Relaxed structures: Fm-3m RbBr(100) on P-421m BaS3(100)

6 cells of RbBr(100) on 5 of BaS3(100), with [001] along [010]; the film is strained by +1.2% and +0.2% in the plane and +0.2% along its normal. The learned potential PET-MAD placed the film on the substrate, for up to three pairs of terminations. DFT then relaxed up to 6 Å on each side of the interface, with the rest of the substrate held and the rest of the film rigid, and the same atoms of each slab alone.

The interface (30 Ba, 36 Br, 36 Rb and 90 S atoms), relaxed in r2SCAN+rVV10:
192
Lattice="0 6.8689 0 -20.819 0 0 0 0 53.76" pbc="T T F"
S -18.683 1.434 7.108
S -14.52 1.434 7.108
S -10.356 1.434 7.108
S -6.192 1.434 7.108
S -2.028 1.434 7.108
S -17.564 0.137 8.244
S -13.4 0.137 8.244
S -9.236 0.137 8.244
S -5.072 0.137 8.244
S -0.909 0.137 8.244
Ba -16.675 3.363 8.579
Ba -12.511 3.363 8.579
Ba -8.347 3.363 8.579
Ba -4.184 3.363 8.579
Ba -0.02 3.363 8.579
S -18.682 5.71 9.494
S -14.518 5.71 9.494
S -10.354 5.71 9.494
S -6.19 5.71 9.494
S -2.027 5.71 9.494
S -18.831 2.168 10.65
S -14.668 2.168 10.65
S -10.504 2.168 10.65
S -6.34 2.168 10.65
S -2.176 2.168 10.65
Ba -16.683 6.821 11.809
Ba -12.519 6.821 11.809
Ba -8.355 6.821 11.809
Ba -4.191 6.821 11.809
Ba -0.027 6.821 11.809
S -19.963 3.409 11.877
S -15.799 3.409 11.877
S -11.635 3.409 11.877
S -7.471 3.409 11.877
S -3.308 3.409 11.877
S -18.833 4.665 13.069
S -14.669 4.665 13.069
S -10.505 4.665 13.069
S -6.341 4.665 13.069
S -2.177 4.665 13.069
S -18.642 1.231 14.042
S -14.478 1.231 14.042
S -10.314 1.231 14.042
S -6.15 1.231 14.042
S -1.987 1.231 14.042
S -17.519 0 15.273
S -13.355 0 15.273
S -9.191 0 15.273
S -5.028 0 15.273
S -0.864 0 15.273
Ba -16.655 3.434 15.273
Ba -12.491 3.434 15.273
Ba -8.328 3.434 15.273
Ba -4.164 3.434 15.273
Ba 0 3.434 15.273
S -18.642 5.638 16.504
S -14.478 5.638 16.504
S -10.314 5.638 16.504
S -6.15 5.638 16.504
S -1.987 5.638 16.504
S -18.833 2.204 17.477
S -14.669 2.204 17.477
S -10.505 2.204 17.477
S -6.341 2.204 17.477
S -2.177 2.204 17.477
Ba -16.655 0 18.708
Ba -12.491 0 18.708
Ba -8.328 0 18.708
Ba -4.164 0 18.708
Ba 0 0 18.708
S -19.955 3.434 18.708
S -15.791 3.434 18.708
S -11.628 3.434 18.708
S -7.464 3.434 18.708
S -3.3 3.434 18.708
S -18.833 4.665 19.938
S -14.669 4.665 19.938
S -10.505 4.665 19.938
S -6.341 4.665 19.938
S -2.177 4.665 19.938
S -18.642 1.231 20.911
S -14.478 1.231 20.911
S -10.314 1.231 20.911
S -6.15 1.231 20.911
S -1.987 1.231 20.911
S -17.497 0.009 22.131
S -5.006 0.01 22.137
S -13.368 6.839 22.121
S -0.875 6.833 22.112
S -9.181 6.851 22.11
Ba -20.794 3.412 22.178
Ba -16.644 3.403 22.186
Ba -12.48 3.402 22.185
Ba -8.289 3.401 22.182
Ba -4.157 3.404 22.182
S -10.308 5.609 23.34
S -18.618 5.638 23.37
S -14.503 5.625 23.367
S -6.114 5.647 23.392
S -2.012 5.616 23.353
S -10.433 2.207 24.368
S -2.178 2.186 24.373
S -18.774 2.267 24.442
S -14.727 2.209 24.462
S -6.316 2.258 24.495
Ba -20.802 0.017 25.345
Ba -8.321 6.79 25.434
Ba -12.482 6.859 25.385
S -11.628 3.476 25.548
S -20.036 3.512 25.573
Ba -16.699 6.768 25.635
Ba -4.115 6.804 25.624
S -15.767 3.527 25.725
S -7.444 3.545 25.715
S -3.21 3.501 25.651
S -2.004 4.742 26.755
S -18.971 4.783 26.825
S -14.54 4.814 26.763
S -10.579 4.773 26.762
S -6.263 4.825 26.832
Br -17.318 6.645 29.019
Br -3.849 6.743 29.059
Rb -3.763 3.21 29.234
Rb -17.335 3.116 29.257
Br -0.12 2.373 29.469
Rb -10.544 3.028 29.543
Rb -0.141 5.84 29.513
Br -10.481 6.569 29.522
Br -13.931 2.478 29.625
Br -7.171 2.572 29.663
Rb -13.878 5.986 29.714
Rb -7.156 6.065 29.758
Br -17.483 2.98 32.779
Br -3.592 3.017 32.776
Rb -17.485 6.41 32.806
Rb -3.601 6.447 32.812
Rb -0.133 2.761 32.859
Br -10.549 2.957 32.944
Br -0.13 6.194 32.876
Rb -10.536 6.385 32.947
Rb -14.012 2.783 32.958
Rb -7.069 2.826 32.972
Br -14.039 6.216 32.992
Br -7.042 6.259 33.026
Rb -17.48 2.887 36.329
Br -14.01 2.887 36.329
Rb -10.54 2.887 36.329
Br -7.071 2.887 36.329
Rb -3.601 2.887 36.329
Br -0.131 2.887 36.329
Br -17.48 6.321 36.329
Rb -14.01 6.321 36.329
Br -10.54 6.321 36.329
Rb -7.071 6.321 36.329
Br -3.601 6.321 36.329
Rb -0.131 6.321 36.329
Br -17.48 2.887 39.763
Rb -14.01 2.887 39.763
Br -10.54 2.887 39.763
Rb -7.071 2.887 39.763
Br -3.601 2.887 39.763
Rb -0.131 2.887 39.763
Rb -17.48 6.321 39.763
Br -14.01 6.321 39.763
Rb -10.54 6.321 39.763
Br -7.071 6.321 39.763
Rb -3.601 6.321 39.763
Br -0.131 6.321 39.763
Rb -17.468 2.895 43.205
Br -14.016 2.886 43.198
Rb -10.529 2.895 43.205
Br -7.076 2.886 43.198
Rb -3.589 2.895 43.205
Br -0.136 2.886 43.198
Br -17.485 6.32 43.198
Rb -13.999 6.329 43.205
Br -10.546 6.32 43.198
Rb -7.059 6.329 43.205
Br -3.606 6.32 43.198
Rb -0.119 6.329 43.205
Br -17.48 2.885 46.622
Rb -14.01 2.886 46.621
Br -10.54 2.885 46.622
Rb -7.07 2.886 46.621
Br -3.601 2.885 46.622
Rb -0.13 2.886 46.621
Rb -17.479 6.321 46.621
Br -14.01 6.319 46.622
Rb -10.54 6.321 46.621
Br -7.071 6.319 46.622
Rb -3.6 6.321 46.621
Br -0.131 6.319 46.622

The strained slab of Fm-3m RbBr(100) alone (36 Br and 36 Rb atoms), relaxed in r2SCAN+rVV10:
72
Lattice="0 6.8689 0 -20.819 0 0 0 0 30.24" pbc="T T F"
Rb -17.479 2.858 6.548
Br -14.021 2.856 6.54
Br -7.065 2.86 6.543
Br -0.131 2.863 6.547
Br -10.546 6.298 6.55
Br -3.604 6.297 6.55
Rb -10.545 2.863 6.55
Rb -3.6 2.855 6.553
Br -17.483 6.297 6.556
Rb -14.019 6.287 6.562
Rb -7.072 6.294 6.553
Rb -0.13 6.297 6.553
Br -17.478 2.879 9.97
Rb -14.007 2.884 9.958
Br -10.534 2.889 9.969
Rb -7.064 2.882 9.96
Br -3.594 2.869 9.973
Rb -0.124 2.879 9.958
Rb -17.474 6.317 9.969
Br -14.009 6.318 9.976
Rb -10.53 6.32 9.96
Br -7.062 6.317 9.97
Rb -3.591 6.301 9.961
Br -0.126 6.313 9.967
Rb -17.48 2.872 13.407
Br -14.01 2.872 13.407
Rb -10.54 2.872 13.407
Br -7.071 2.872 13.407
Rb -3.601 2.872 13.407
Br -0.131 2.872 13.407
Br -17.48 6.306 13.407
Rb -14.01 6.306 13.407
Br -10.54 6.306 13.407
Rb -7.071 6.306 13.407
Br -3.601 6.306 13.407
Rb -0.131 6.306 13.407
Br -17.48 2.872 16.841
Rb -14.01 2.872 16.841
Br -10.54 2.872 16.841
Rb -7.071 2.872 16.841
Br -3.601 2.872 16.841
Rb -0.131 2.872 16.841
Rb -17.48 6.306 16.841
Br -14.01 6.306 16.841
Rb -10.54 6.306 16.841
Br -7.071 6.306 16.841
Rb -3.601 6.306 16.841
Br -0.131 6.306 16.841
Rb -17.468 2.88 20.283
Br -14.016 2.871 20.276
Rb -10.529 2.88 20.283
Br -7.076 2.871 20.276
Rb -3.589 2.88 20.283
Br -0.136 2.871 20.276
Br -17.485 6.306 20.276
Rb -13.999 6.314 20.283
Br -10.546 6.306 20.276
Rb -7.059 6.314 20.283
Br -3.606 6.306 20.276
Rb -0.119 6.314 20.283
Br -17.48 2.87 23.7
Rb -14.01 2.871 23.699
Br -10.54 2.87 23.7
Rb -7.07 2.871 23.699
Br -3.601 2.87 23.7
Rb -0.13 2.871 23.699
Rb -17.479 6.306 23.699
Br -14.01 6.304 23.7
Rb -10.54 6.306 23.699
Br -7.071 6.304 23.7
Rb -3.6 6.306 23.699
Br -0.131 6.304 23.7
